Relaxed structures from a DFT study of interstitial H in amorphous In-Ga oxide (In:Ga = 1:2)

They can include metastable forms and reference structures, such as a clean host or a free molecule. Learned potentials proposed many of the starting structures, and made any amorphous part.

A periodic cell (Ga48HIn24O108, charge +1), relaxed in r2SCAN:
181
Lattice="13.0232 0 0 0 13.0232 0 0 0 13.0232" pbc="T T T"
O 2.32 10.428 0.056
O 0.499 7.176 0.165
Ga 11.306 10.639 0.447
O 9.59 9.984 0.512
O 9.305 3.361 0.553
O 8.493 6.328 0.648
Ga 9.342 8.088 0.559
Ga 2.676 12.258 0.65
O 2.948 1.112 0.671
O 0.495 2.23 0.662
O 12.018 4.381 0.719
Ga 7.482 3.449 0.974
O 9.02 12.499 1.023
In 2.226 8.412 1.077
In 3.509 4.787 1.166
Ga 0.467 5.66 1.246
O 6.901 9.563 1.182
O 11.103 1.314 1.279
O 6.743 1.771 1.323
In 5.045 10.687 1.535
O 0.941 12.654 1.543
In 5.815 7.535 1.685
Ga 8.191 10.941 1.711
Ga 11.982 2.917 2.006
O 5.201 5.57 2.034
O 6.584 12.134 1.998
Ga 1.7 1.636 2.087
O 2.163 6.235 2.084
O 4.214 8.797 2.074
O 11.613 11.052 2.193
O 3.466 11.743 2.239
O 9.391 8.338 2.46
O 2.713 3.456 2.639
O 7.693 4.094 2.721
In 10.156 12.985 2.709
O 1.696 9.317 2.838
Ga 6.774 0.764 2.948
O 12.846 5.234 2.993
In 0.624 11.14 3.014
O 0.228 2.23 3.148
O 9.995 5.688 3.116
O 6.931 6.953 3.344
O 2.719 1.02 3.516
O 10.743 2.941 3.489
Ga 6.234 5.023 3.478
Ga 8.759 7.013 3.515
In 10.671 9.594 3.547
O 8.947 11.028 3.459
O 8.458 0.881 3.709
Ga 9.301 4.028 3.692
Ga 3.898 2.378 3.771
In 1.704 5.056 3.904
O 5.269 0.885 4.008
Ga 11.586 6.161 3.966
O 11.932 7.934 3.958
Ga 3.303 9.19 4
Ga 3.482 12.393 4.003
O 5.21 3.608 4.094
O 4.45 10.683 4.333
O 11.303 0.043 4.448
O 1.794 11.778 4.542
O 12.42 10.345 4.609
In 12.245 2.009 4.939
O 4.413 7.901 4.914
Ga 0.24 8.602 5.189
O 3.125 5.293 5.317
O 8.669 7.248 5.345
O 8.802 4.37 5.408
O 6.288 5.396 5.418
O 0.854 6.652 5.425
O 2.042 8.987 5.41
In 6.417 7.532 5.495
O 0.539 3.899 5.564
O 10.09 9.932 5.641
In 8.201 11.024 5.58
In 9.058 1.244 5.69
O 3.53 2.562 5.694
Ga 11.374 11.609 5.673
Ga 4.627 4.416 5.775
O 11.198 5.694 5.768
O 6.699 9.613 5.899
Ga 5.045 11.023 6.047
O 3.794 12.576 6.086
O 0.77 1.327 6.183
In 5.341 1.291 6.199
O 7.322 2.152 6.194
O 6.465 12.295 6.214
In 2.922 7.203 6.276
Ga 1.828 2.782 6.406
Ga 12.903 5.429 6.432
In 1.675 12.524 6.442
O 10.757 2.139 6.457
Ga 9.423 5.961 6.507
O 9.637 12.376 6.487
Ga 7.295 3.982 6.567
O 12.403 8.484 6.939
O 12.764 11.7 6.861
Ga 10.607 8.901 7.103
O 5.468 3.634 7.232
O 4.188 6.027 7.577
O 6.604 7.568 7.686
O 4.869 10.081 7.719
O 8.422 4.938 7.809
O 9.777 7.425 7.845
Ga 6.682 9.414 7.908
O 7.825 10.953 7.935
O 2.105 3.327 8.104
O 2.305 8.309 8.071
O 5.5 0.859 8.196
Ga 11.025 1.879 8.242
O 0.157 5.71 8.198
O 10.533 10.33 8.286
Ga 6.651 12.415 8.289
Ga 9.495 11.971 8.515
In 0.383 7.777 8.61
Ga 12.655 12.114 8.62
O 1.289 12.935 8.656
O 11.115 0.098 8.796
In 3.903 4.225 8.788
Ga 5.45 6.645 8.787
O 8.21 0.317 8.891
O 12.313 3.056 8.877
Ga 3.585 9.316 8.861
Ga 0.835 4.203 9.235
O 9.758 2.649 9.414
Ga 8.569 4.555 9.639
O 7.457 9.239 9.714
In 9.028 7.769 9.845
O 4.651 8.042 9.75
H 7.926 10.094 9.772
O 12.798 10.658 9.764
O 2.322 5.123 9.941
O 5.668 11.981 9.886
Ga 5.082 0.912 9.96
O 7.311 3.3 10.037
O 5.303 5.317 10.05
Ga 11.051 10.164 10.089
Ga 8.143 1.642 10.2
O 4.486 2.738 10.205
O 3.038 10.426 10.231
Ga 1.72 0.593 10.275
O 7.83 6.184 10.341
Ga 11.266 3.569 10.362
O 10.942 8.374 10.448
O 9.606 11.25 10.425
O 0.595 7.887 10.652
O 3.495 0.332 10.768
O 12.852 4.625 10.904
O 10.024 4.845 10.876
O 1.442 2.326 10.968
Ga 5.787 3.83 11.146
Ga 4.48 11.295 11.101
O 6.415 1.267 11.251
In 1.177 10.448 11.344
In 1.692 6.224 11.499
Ga 4.629 7.994 11.577
O 1.014 12.567 11.63
O 9.02 0.954 11.744
O 11.616 2.344 11.775
Ga 12.19 7.935 11.946
O 5.288 9.699 11.878
In 3.289 2.231 11.998
O 8.276 8.28 11.981
Ga 9.318 12.127 12.077
Ga 0.323 3.383 12.239
Ga 7.39 6.259 12.163
Ga 7.11 9.674 12.2
O 7.545 11.457 12.205
O 3.114 7.471 12.413
O 11.202 12.143 12.413
O 6.979 4.416 12.505
O 12.486 9.692 12.463
O 4.433 3.782 12.63
O 5.852 7.129 12.642
Ga 10.126 1.919 12.822
O 4.631 12.038 12.837
In 6.507 0.137 12.975
In 12.726 0.405 13.006
O 1.611 4.649 13.006
In 10.2 5.204 13.016
O 10.874 7.192 12.989

A periodic cell (Ga48HIn24O108, charge +1), relaxed in HSE06:
181
Lattice="13.0232 0 0 0 13.0232 0 0 0 13.0232" pbc="T T T"
In 12.732 0.406 0.007
O 2.312 10.46 0.042
O 0.518 7.199 0.176
Ga 11.317 10.624 0.447
O 9.307 3.37 0.524
O 9.601 9.974 0.512
O 8.533 6.317 0.624
Ga 9.365 8.079 0.55
O 2.929 1.106 0.662
O 0.493 2.23 0.666
O 12.02 4.389 0.734
Ga 2.68 12.258 0.68
Ga 7.496 3.45 0.968
O 9.048 12.483 1.048
In 2.231 8.439 1.052
In 3.502 4.768 1.179
Ga 0.474 5.677 1.247
O 6.904 9.582 1.202
O 11.098 1.323 1.289
O 6.767 1.764 1.314
In 5.069 10.705 1.558
O 0.94 12.638 1.552
In 5.785 7.528 1.689
Ga 8.209 10.94 1.727
Ga 11.977 2.922 2.008
O 5.184 5.572 2.037
O 6.601 12.145 2.002
Ga 1.703 1.649 2.093
O 2.172 6.216 2.084
O 4.223 8.816 2.052
O 11.633 10.996 2.194
O 3.494 11.752 2.249
O 9.409 8.331 2.457
O 2.71 3.444 2.644
O 7.694 4.095 2.718
In 10.151 12.999 2.722
O 1.722 9.339 2.808
Ga 6.784 0.772 2.947
O 12.854 5.268 2.998
In 0.611 11.125 3.025
O 0.221 2.232 3.147
O 9.986 5.695 3.142
O 6.927 6.959 3.324
O 2.735 1.016 3.504
O 10.743 2.955 3.491
Ga 6.232 5.022 3.468
Ga 8.751 7.022 3.512
O 8.949 11.017 3.475
In 10.671 9.587 3.556
O 8.463 0.884 3.723
Ga 9.299 4.036 3.702
Ga 3.904 2.372 3.781
In 1.701 5.06 3.901
O 5.292 0.908 4.017
Ga 11.58 6.162 3.975
O 11.919 7.933 3.989
Ga 3.293 9.19 3.995
Ga 3.458 12.383 4.015
O 5.198 3.618 4.084
O 11.316 0.027 4.433
O 4.429 10.68 4.351
O 1.771 11.786 4.541
O 12.414 10.336 4.621
In 12.241 1.994 4.93
O 4.406 7.907 4.908
Ga 0.222 8.594 5.216
O 3.126 5.298 5.296
O 8.647 7.237 5.34
O 8.79 4.368 5.415
O 6.278 5.402 5.399
O 2.026 8.964 5.384
O 0.849 6.646 5.45
In 6.406 7.532 5.48
O 0.547 3.898 5.557
In 8.201 11.013 5.59
In 9.036 1.24 5.707
O 3.536 2.56 5.698
O 10.092 9.93 5.651
Ga 11.367 11.605 5.671
Ga 4.624 4.418 5.761
O 11.192 5.686 5.773
O 6.709 9.607 5.897
Ga 5.032 11.031 6.055
O 3.775 12.577 6.077
O 0.776 1.338 6.164
In 5.344 1.281 6.199
O 7.313 2.155 6.207
O 6.455 12.284 6.22
In 2.917 7.201 6.259
O 10.752 2.111 6.443
Ga 1.831 2.79 6.405
Ga 12.896 5.412 6.428
In 1.659 12.538 6.435
Ga 9.413 5.962 6.506
O 9.62 12.375 6.47
Ga 7.286 3.988 6.572
O 12.759 11.717 6.855
O 12.404 8.482 6.968
Ga 10.609 8.904 7.117
O 5.464 3.663 7.227
O 4.136 6.021 7.581
O 6.551 7.563 7.66
O 4.866 10.082 7.716
O 8.423 4.931 7.814
O 9.767 7.429 7.839
Ga 6.678 9.405 7.887
O 7.815 10.957 7.942
O 2.107 3.329 8.105
O 2.307 8.326 8.053
O 5.49 0.853 8.191
Ga 11.019 1.878 8.232
O 0.155 5.688 8.19
O 10.53 10.338 8.288
Ga 6.647 12.414 8.296
Ga 9.49 11.971 8.523
In 0.413 7.735 8.595
Ga 12.651 12.119 8.614
O 1.281 12.946 8.65
O 11.11 0.096 8.773
In 3.896 4.222 8.794
Ga 5.402 6.652 8.767
O 8.204 0.314 8.897
O 12.314 3.037 8.873
Ga 3.579 9.325 8.863
Ga 0.835 4.199 9.24
O 9.761 2.635 9.413
Ga 8.577 4.547 9.645
O 7.484 9.196 9.66
H 7.925 10.057 9.736
In 9.039 7.756 9.846
O 4.628 8.041 9.752
O 12.797 10.673 9.766
O 2.319 5.123 9.946
O 5.648 11.985 9.88
Ga 5.08 0.912 9.958
O 5.312 5.318 10.026
O 7.33 3.297 10.078
Ga 11.055 10.167 10.085
Ga 8.145 1.632 10.213
O 4.502 2.744 10.209
O 3.04 10.429 10.242
Ga 1.716 0.617 10.263
Ga 11.276 3.545 10.36
O 7.866 6.175 10.366
O 9.628 11.268 10.432
O 10.923 8.389 10.455
O 0.567 7.812 10.63
O 3.487 0.353 10.767
O 12.852 4.599 10.899
O 10.043 4.825 10.865
O 1.46 2.34 10.975
Ga 5.784 3.848 11.146
Ga 4.493 11.284 11.11
O 6.421 1.24 11.245
In 1.171 10.515 11.342
In 1.709 6.223 11.506
Ga 4.644 8.003 11.577
O 0.973 12.605 11.601
O 9.026 0.95 11.757
O 11.621 2.341 11.784
Ga 12.203 7.939 11.931
O 5.321 9.698 11.857
In 3.297 2.219 11.996
O 8.269 8.289 11.991
Ga 9.335 12.129 12.088
Ga 0.333 3.382 12.241
Ga 7.396 6.263 12.174
Ga 7.126 9.685 12.249
O 7.564 11.464 12.225
O 3.114 7.498 12.398
O 12.493 9.7 12.43
O 11.211 12.148 12.45
O 6.948 4.429 12.526
O 4.406 3.783 12.629
O 5.859 7.141 12.653
Ga 10.134 1.92 12.825
O 4.651 12.03 12.843
In 6.512 0.133 12.973
O 1.601 4.663 13.005
In 10.223 5.199 12.983
O 10.894 7.187 12.969

A periodic cell (Ga48HIn24O108, charge +1), relaxed in r2SCAN:
181
Lattice="13.0232 0 0 0 13.0232 0 0 0 13.0232" pbc="T T T"
O 2.18 10.454 0.09
O 0.448 7.254 0.19
In 6.548 13.01 0.164
Ga 11.285 10.643 0.419
O 9.27 3.369 0.517
Ga 9.286 8.125 0.542
O 9.562 10.011 0.528
O 0.494 2.26 0.646
O 2.962 1.103 0.68
O 11.982 4.404 0.69
O 8.467 6.345 0.662
Ga 2.719 12.239 0.686
Ga 7.468 3.46 0.999
O 8.88 12.512 1.012
In 2.196 8.43 1.115
In 3.467 4.859 1.211
Ga 0.415 5.711 1.244
O 11.067 1.347 1.273
O 6.747 1.781 1.384
O 6.843 9.544 1.53
O 0.952 12.7 1.546
In 5.835 7.586 1.693
Ga 8.187 10.848 1.747
In 5.076 10.66 1.794
Ga 11.959 2.956 1.995
O 5.186 5.608 2.045
Ga 1.69 1.628 2.075
O 2.108 6.279 2.102
O 4.149 8.757 2.131
O 11.667 10.977 2.149
O 6.568 12.16 2.151
O 3.43 11.727 2.295
O 9.39 8.344 2.454
O 2.701 3.479 2.641
O 7.689 4.108 2.741
In 10.091 13.01 2.69
O 1.657 9.328 2.875
Ga 6.774 0.826 3.036
O 12.811 5.221 2.98
In 0.629 11.169 3.015
O 0.227 2.26 3.118
O 9.977 5.691 3.138
O 6.923 6.939 3.365
O 2.715 1.037 3.513
O 10.739 2.959 3.484
Ga 6.223 5.048 3.481
Ga 8.749 7.027 3.516
In 10.69 9.586 3.531
O 9.01 11.07 3.459
Ga 9.294 4.033 3.717
O 8.469 0.931 3.763
Ga 3.88 2.404 3.781
In 1.669 5.062 3.911
O 11.932 7.921 3.949
Ga 11.571 6.152 3.981
Ga 3.287 9.174 4.017
O 5.253 0.915 4.063
O 5.207 3.621 4.09
Ga 3.468 12.416 4.051
O 4.452 10.685 4.337
O 11.336 0.017 4.378
O 12.42 10.341 4.597
O 1.778 11.809 4.564
In 12.259 1.977 4.886
O 4.41 7.922 4.963
Ga 0.239 8.603 5.166
O 3.128 5.315 5.286
O 8.659 7.236 5.349
O 8.814 4.352 5.45
O 6.29 5.387 5.442
O 0.848 6.649 5.401
O 2.034 8.991 5.426
In 6.419 7.544 5.495
O 0.539 3.915 5.568
O 10.089 9.899 5.638
In 8.224 11.009 5.598
Ga 11.385 11.608 5.642
O 3.509 2.571 5.693
In 9.073 1.23 5.757
Ga 4.618 4.433 5.767
O 11.195 5.686 5.785
O 6.688 9.636 5.906
Ga 5.086 11.001 6.055
O 3.806 12.573 6.105
O 0.744 1.341 6.215
In 5.334 1.303 6.234
O 7.338 2.139 6.244
O 6.479 12.308 6.244
In 2.902 7.204 6.289
O 10.826 2.099 6.422
Ga 1.814 2.798 6.408
Ga 12.904 5.45 6.444
Ga 9.405 5.943 6.519
O 9.687 12.348 6.479
In 1.68 12.542 6.465
Ga 7.283 3.976 6.574
O 12.775 11.688 6.832
O 12.399 8.454 6.913
Ga 10.607 8.87 7.094
O 5.447 3.594 7.211
O 4.172 6.009 7.565
O 6.581 7.572 7.659
O 9.76 7.388 7.814
O 4.898 10.117 7.772
O 8.369 4.905 7.861
O 7.856 10.937 7.932
Ga 6.71 9.416 7.977
O 2.144 3.322 8.106
O 2.301 8.343 8.074
O 5.563 0.877 8.236
Ga 11.275 1.791 8.155
O 0.225 5.743 8.198
O 10.571 10.254 8.331
Ga 6.679 12.398 8.301
Ga 9.534 11.84 8.55
In 0.365 7.843 8.622
Ga 12.688 12.011 8.607
O 1.298 12.905 8.646
O 11.185 0.042 8.8
In 3.939 4.199 8.76
Ga 5.415 6.686 8.759
O 8.291 0.244 8.859
O 12.447 3.032 8.857
Ga 3.586 9.335 8.877
O 9.955 2.613 9.236
Ga 0.9 4.239 9.233
O 12.887 10.494 9.648
Ga 8.474 4.551 9.7
O 7.386 9.123 9.709
In 8.992 7.777 9.783
O 4.563 7.995 9.77
Ga 5.046 0.909 9.966
Ga 8.578 1.648 9.965
O 2.393 5.102 9.982
O 5.396 5.284 9.95
O 5.707 12.059 9.961
O 4.542 2.756 10.234
O 7.431 3.09 10.193
Ga 11.134 10.071 10.172
Ga 1.682 0.617 10.26
Ga 11.326 3.565 10.298
O 10.961 8.242 10.341
O 3.061 10.449 10.258
O 7.844 6.167 10.395
O 9.727 11.226 10.475
O 0.608 7.861 10.663
O 3.46 0.339 10.771
O 10.003 4.739 10.848
O 12.859 4.639 10.874
O 1.462 2.341 10.987
Ga 5.648 3.99 11.243
Ga 4.493 11.306 11.153
In 1.173 10.456 11.313
H 6.755 1.919 11.449
Ga 7.217 9.777 11.441
In 1.734 6.255 11.502
O 0.877 12.566 11.524
O 6.058 1.263 11.62
Ga 4.633 8.056 11.605
O 8.983 0.975 11.684
O 11.609 2.343 11.741
O 5.381 9.723 11.777
Ga 12.157 7.891 11.902
In 3.309 2.211 12.018
O 8.227 8.303 11.983
O 7.551 11.445 12.137
Ga 9.304 12.134 12.079
Ga 0.325 3.419 12.233
Ga 7.369 6.344 12.187
O 12.26 9.749 12.179
O 3.086 7.563 12.419
O 6.93 4.438 12.526
O 11.149 12.224 12.52
O 4.3 3.895 12.605
O 5.768 7.076 12.657
Ga 10.116 1.937 12.79
O 4.61 11.968 12.92
In 12.731 0.435 13.003
O 1.563 4.718 13.016
In 10.159 5.213 12.972
O 10.819 7.205 12.955

A periodic cell (Ga48HIn24O108, charge +1), relaxed in HSE06:
181
Lattice="13.0232 0 0 0 13.0232 0 0 0 13.0232" pbc="T T T"
In 12.733 0.424 0.007
O 2.197 10.482 0.072
In 6.56 13.013 0.142
O 0.462 7.263 0.2
Ga 11.304 10.611 0.421
O 9.268 3.376 0.485
Ga 9.306 8.106 0.538
O 9.579 9.99 0.525
O 0.485 2.249 0.648
O 8.5 6.325 0.638
O 2.941 1.102 0.669
O 11.978 4.402 0.707
Ga 2.726 12.244 0.705
Ga 7.479 3.463 0.99
O 8.907 12.485 1.027
In 2.2 8.445 1.094
In 3.46 4.846 1.24
Ga 0.417 5.72 1.249
O 11.054 1.345 1.28
O 6.773 1.775 1.367
O 6.845 9.55 1.539
O 0.954 12.686 1.559
In 5.823 7.593 1.7
Ga 8.206 10.832 1.747
In 5.093 10.67 1.764
Ga 11.947 2.95 1.996
O 5.174 5.621 2.045
Ga 1.685 1.626 2.083
O 2.114 6.265 2.106
O 4.159 8.775 2.109
O 11.702 10.897 2.148
O 6.576 12.17 2.124
O 3.471 11.738 2.294
O 9.401 8.335 2.456
O 2.692 3.474 2.656
O 7.688 4.11 2.734
In 10.067 13.02 2.703
O 1.688 9.349 2.844
Ga 6.776 0.824 3.018
O 12.817 5.25 2.988
In 0.62 11.149 3.026
O 0.213 2.252 3.115
O 9.968 5.699 3.169
O 6.92 6.944 3.356
O 2.733 1.029 3.498
O 10.732 2.967 3.483
Ga 6.223 5.055 3.47
Ga 8.742 7.035 3.523
In 10.694 9.577 3.538
O 9.014 11.057 3.464
Ga 9.288 4.041 3.725
O 8.461 0.927 3.772
Ga 3.883 2.398 3.786
In 1.665 5.072 3.916
Ga 11.566 6.152 3.994
O 11.921 7.918 3.984
Ga 3.289 9.174 4.004
O 5.274 0.937 4.066
O 5.192 3.638 4.071
Ga 3.456 12.402 4.053
O 4.434 10.682 4.359
O 11.342 13.022 4.355
O 12.416 10.33 4.612
O 1.763 11.816 4.558
In 12.255 1.954 4.876
O 4.412 7.923 4.956
Ga 0.226 8.593 5.196
O 3.124 5.313 5.288
O 6.282 5.394 5.428
O 0.844 6.64 5.428
O 8.636 7.228 5.355
O 2.026 8.961 5.396
O 8.802 4.352 5.455
In 6.411 7.545 5.501
O 0.548 3.909 5.56
O 10.09 9.893 5.646
In 8.225 10.991 5.608
Ga 11.379 11.605 5.636
O 3.519 2.567 5.693
Ga 4.618 4.428 5.747
In 9.048 1.226 5.766
O 11.189 5.679 5.795
O 6.69 9.636 5.912
Ga 5.081 11.003 6.064
O 3.792 12.576 6.095
O 0.756 1.35 6.19
In 5.336 1.288 6.229
O 7.327 2.145 6.251
In 2.909 7.204 6.273
O 6.469 12.3 6.258
O 10.82 2.066 6.403
Ga 1.822 2.804 6.404
Ga 12.899 5.424 6.442
Ga 9.397 5.944 6.524
O 9.667 12.346 6.452
In 1.671 12.554 6.453
Ga 7.274 3.983 6.58
O 12.773 11.708 6.821
O 12.404 8.452 6.946
Ga 10.614 8.873 7.107
O 5.44 3.625 7.208
O 4.141 6.022 7.581
O 6.551 7.584 7.662
O 9.751 7.399 7.817
O 4.894 10.121 7.776
O 8.37 4.901 7.865
O 7.849 10.942 7.939
Ga 6.705 9.421 7.986
Ga 11.269 1.79 8.141
O 2.155 3.323 8.103
O 2.307 8.355 8.058
O 5.552 0.881 8.232
O 0.223 5.707 8.191
O 10.576 10.27 8.325
Ga 6.677 12.407 8.305
In 0.404 7.78 8.603
Ga 9.53 11.845 8.555
Ga 12.685 12.017 8.596
O 1.287 12.921 8.639
O 11.18 0.04 8.77
In 3.939 4.208 8.761
Ga 5.383 6.701 8.759
O 8.29 0.246 8.859
O 12.452 3.01 8.852
Ga 3.579 9.345 8.881
O 9.966 2.597 9.236
Ga 0.906 4.22 9.243
Ga 8.473 4.544 9.707
O 7.404 9.126 9.713
O 12.882 10.53 9.671
In 8.989 7.771 9.786
O 4.555 8.012 9.779
Ga 5.043 0.925 9.963
Ga 8.593 1.638 9.975
O 2.388 5.101 9.986
O 5.391 5.299 9.952
O 5.695 12.072 9.957
Ga 1.675 0.643 10.247
O 4.548 2.777 10.246
O 7.458 3.077 10.208
Ga 11.136 10.08 10.157
Ga 11.335 3.546 10.293
O 3.057 10.461 10.261
O 7.866 6.162 10.411
O 10.922 8.275 10.374
O 9.75 11.248 10.475
O 0.565 7.773 10.636
O 3.451 0.37 10.756
O 10.017 4.727 10.832
O 12.858 4.613 10.87
O 1.468 2.357 10.987
Ga 4.501 11.306 11.151
Ga 5.603 4.028 11.271
In 1.171 10.526 11.319
H 6.74 1.948 11.409
Ga 7.227 9.774 11.449
In 1.738 6.244 11.511
O 0.864 12.61 11.518
O 6.078 1.263 11.599
Ga 4.634 8.065 11.612
O 9.008 0.959 11.69
O 11.61 2.346 11.749
O 5.39 9.727 11.771
Ga 12.165 7.894 11.895
In 3.3 2.206 12.016
O 8.217 8.296 12
O 7.57 11.442 12.142
Ga 9.328 12.125 12.09
Ga 0.32 3.415 12.241
Ga 7.371 6.351 12.194
O 12.307 9.74 12.189
O 3.076 7.579 12.402
O 6.9 4.446 12.535
O 11.169 12.204 12.55
O 4.261 3.895 12.621
O 5.772 7.091 12.666
Ga 10.121 1.937 12.791
In 10.179 5.205 12.938
O 10.838 7.192 12.946
O 4.626 11.979 12.908
O 1.549 4.724 13.021

A periodic cell (Ga48HIn24O108, charge +1), relaxed in r2SCAN:
181
Lattice="13.0232 0 0 0 13.0232 0 0 0 13.0232" pbc="T T T"
O 1.591 4.694 -0.001
In 12.755 0.419 0.052
O 2.184 10.435 0.102
O 0.446 7.232 0.215
Ga 9.236 8.117 0.535
Ga 11.283 10.599 0.459
O 9.304 3.383 0.613
O 8.431 6.343 0.603
O 9.559 9.978 0.572
O 2.959 1.095 0.697
O 0.526 2.259 0.685
O 12.007 4.412 0.735
Ga 2.69 12.233 0.737
Ga 7.449 3.438 0.925
In 3.507 4.816 1.136
In 2.211 8.42 1.13
O 9.015 12.507 1.105
O 11.141 1.348 1.339
O 6.705 1.782 1.286
Ga 0.43 5.696 1.28
O 6.841 9.532 1.598
O 0.957 12.686 1.617
In 5.851 7.593 1.67
Ga 8.158 10.897 1.698
In 5.08 10.668 1.802
Ga 12.026 2.959 2.048
O 5.175 5.622 2.005
O 6.576 12.192 2.038
Ga 1.738 1.644 2.115
O 2.116 6.221 2.118
O 4.151 8.743 2.152
O 11.702 10.839 2.179
O 3.41 11.696 2.338
O 9.405 8.235 2.469
O 2.757 3.462 2.619
O 7.625 4.113 2.658
In 10.163 12.991 2.75
Ga 6.82 0.828 2.918
O 1.647 9.302 2.892
O 12.797 5.223 3.03
In 0.589 11.142 3.075
O 0.321 2.343 3.181
O 9.894 5.556 3.264
Ga 6.202 5.071 3.449
O 6.89 6.93 3.394
O 9.011 11.024 3.43
O 10.787 2.93 3.516
Ga 8.717 6.954 3.528
O 2.773 1.031 3.555
O 8.505 1.024 3.64
Ga 9.21 3.834 3.611
In 10.66 9.519 3.563
Ga 3.925 2.436 3.771
In 1.674 5.018 3.918
O 5.359 1.064 4.011
Ga 11.508 6.071 4.037
Ga 3.266 9.127 4.025
O 5.174 3.73 4.138
O 11.856 7.843 4.059
Ga 3.395 12.364 4.084
O 11.618 13.002 4.233
O 4.412 10.642 4.354
O 12.389 10.284 4.647
O 1.739 11.766 4.629
In 12.311 1.955 4.93
O 4.415 7.903 5.021
Ga 0.202 8.56 5.223
O 8.55 3.497 5.295
O 3.105 5.294 5.327
O 8.64 7.126 5.374
O 2.014 8.934 5.44
O 6.383 5.405 5.496
O 0.803 6.62 5.481
In 8.259 11.018 5.497
In 9.086 1.421 5.635
O 0.534 3.896 5.598
In 6.423 7.551 5.57
Ga 11.38 11.675 5.587
O 3.532 2.603 5.715
O 10.061 9.863 5.677
Ga 4.654 4.5 5.85
O 11.114 5.601 5.866
O 6.729 9.63 5.965
Ga 5.097 10.937 6.032
O 6.443 12.253 5.986
In 5.309 1.345 6.132
O 9.69 12.455 6.105
O 3.801 12.575 6.111
O 0.824 1.329 6.202
In 2.894 7.161 6.309
Ga 1.839 2.801 6.429
O 10.884 2.053 6.484
Ga 12.868 5.394 6.484
In 1.649 12.514 6.525
Ga 7.323 4.033 6.559
Ga 9.518 6.212 6.707
O 7.402 1.498 6.821
O 12.709 11.722 6.848
O 12.408 8.489 7.001
O 5.632 3.414 7.066
Ga 10.663 9.047 7.199
O 4.307 5.848 7.534
O 8.535 4.94 7.723
O 6.582 7.644 7.731
Ga 7.149 12.871 7.711
O 4.872 10.146 7.78
O 7.944 11.132 7.829
O 9.764 7.585 7.919
Ga 6.726 9.561 7.996
O 2.103 3.327 8.138
O 2.348 8.221 8.109
H 4.733 12.725 8.087
O 5.305 0.484 8.19
O 0.127 5.694 8.245
Ga 11.064 1.795 8.272
O 10.58 10.36 8.477
Ga 12.573 12.016 8.623
In 0.383 7.772 8.655
O 1.221 12.889 8.679
Ga 5.508 6.609 8.805
O 11.053 0.02 8.878
O 12.34 2.994 8.925
In 3.859 4.2 8.888
Ga 3.619 9.269 8.891
Ga 9.436 11.811 8.922
O 8.223 0.228 9.19
Ga 0.816 4.189 9.279
O 9.797 2.62 9.416
Ga 8.585 4.583 9.623
O 7.442 9.337 9.695
O 12.88 10.533 9.694
O 4.614 7.941 9.778
In 8.962 7.894 9.902
O 7.349 3.28 9.952
O 2.307 5.133 9.97
O 5.353 5.223 10.013
Ga 5.149 0.731 10.129
O 4.544 2.618 10.121
O 5.651 11.953 10.228
Ga 1.654 0.608 10.279
Ga 8.242 1.694 10.291
O 7.826 6.199 10.29
Ga 11.187 10.063 10.325
O 3.025 10.342 10.28
Ga 11.268 3.545 10.378
O 10.97 8.229 10.384
O 0.605 7.855 10.69
O 9.694 11.126 10.69
O 3.422 0.336 10.812
O 12.829 4.638 10.923
O 10.003 4.809 10.884
O 1.433 2.356 10.973
Ga 5.819 3.697 11.118
In 1.162 10.46 11.336
Ga 4.396 11.191 11.264
O 6.408 1.385 11.381
In 1.707 6.245 11.535
Ga 7.166 9.873 11.46
Ga 4.642 7.977 11.617
O 0.895 12.57 11.585
O 9.061 0.98 11.824
O 11.625 2.365 11.818
Ga 12.149 7.854 11.93
O 5.352 9.65 11.887
In 3.279 2.194 11.998
O 8.188 8.356 11.957
Ga 7.337 6.24 12.115
O 12.24 9.726 12.18
Ga 9.323 12.161 12.239
Ga 0.314 3.406 12.264
O 7.004 4.37 12.429
O 7.558 11.436 12.354
O 3.098 7.504 12.454
O 4.404 3.778 12.567
O 11.206 12.188 12.567
O 5.785 7.011 12.653
Ga 10.163 1.949 12.9
In 6.404 0.082 13.007
In 10.167 5.22 13.019
O 10.805 7.209 12.998
O 4.545 11.947 12.986
